YLu3S4Te2 (C2)

This crystal was modelled from Lu2S2Te (Immm; itself a constructed crystal) by replacing 25% of the Lu by Y in an ordered pattern.

How was it computed?
The geometry is from r2SCAN (VASP, 500 eV cutoff) under symmetry constraints. Single-point runs followed with the hybrid HSE06 (VASP). Values from PBEsol (VASP) follow a separate relaxation.

Computing times, on virtual CPUs of a shared Intel Xeon server
Method | k-points | One run
r2SCAN (VASP) | 4×4×4 | 5.7 min on 4 CPUs
PBEsol (VASP) | 4×4×4 | 3.9 min on 2 CPUs
HLE17 (VASP) | 4×4×4 | 47 min on 2 CPUs
B3LYP (VASP) | 3×2×3 | 11 min on 16 CPUs
HSE06 (VASP) | 3×2×3 | 8.3 min on 16 CPUs
One run is the wall time to compute the 10-atom cell from scratch, at fixed geometry with those k-points, plus any analysis of its bands, orbitals and charges, which differs between methods.

Spin-orbit coupling is left out of the properties listed below, though the crystal holds Te. The formation energy's elemental references include the S8 molecule.

Where are the atoms?
data_YLu3S4Te2
_symmetry_space_group_name_H-M 'C2'
_symmetry_Int_Tables_number 5
_cell_length_a 6.698
_cell_length_b 13.231
_cell_length_c 6.695
_cell_angle_alpha 90
_cell_angle_beta 104.26
_cell_angle_gamma 90
loop_
_atom_site_label
_atom_site_fract_x
_atom_site_fract_y
_atom_site_fract_z
S1 0.247 0.2999 0.2472
S2 0.2473 0.2024 0.7513
Te1 0.2442 0.9985 0.2494
Y1 0 0.6656 0.5
Lu1 0 0.1685 0
Lu2 0 0.8313 0
Lu3 0 0.333 0.5

What does the calculation predict?
Band gap (eV): r2SCAN gives 2.09, HSE06 gives 2.50, PBEsol gives 1.46
Formation energy (eV/atom): r2SCAN gives −2.106, PBEsol gives −1.814
Volume per atom (Å³): r2SCAN gives 28.75, PBEsol gives 27.71
Bulk modulus (GPa): r2SCAN gives 52, PBEsol gives 50

In r2SCAN the gap is indirect; the valence edge is mainly Te p and S p; the conduction edge is mainly Lu d and Y d.

What is known of its stability?
At 0 K, PBEsol finds no imaginary vibration at the zone centre.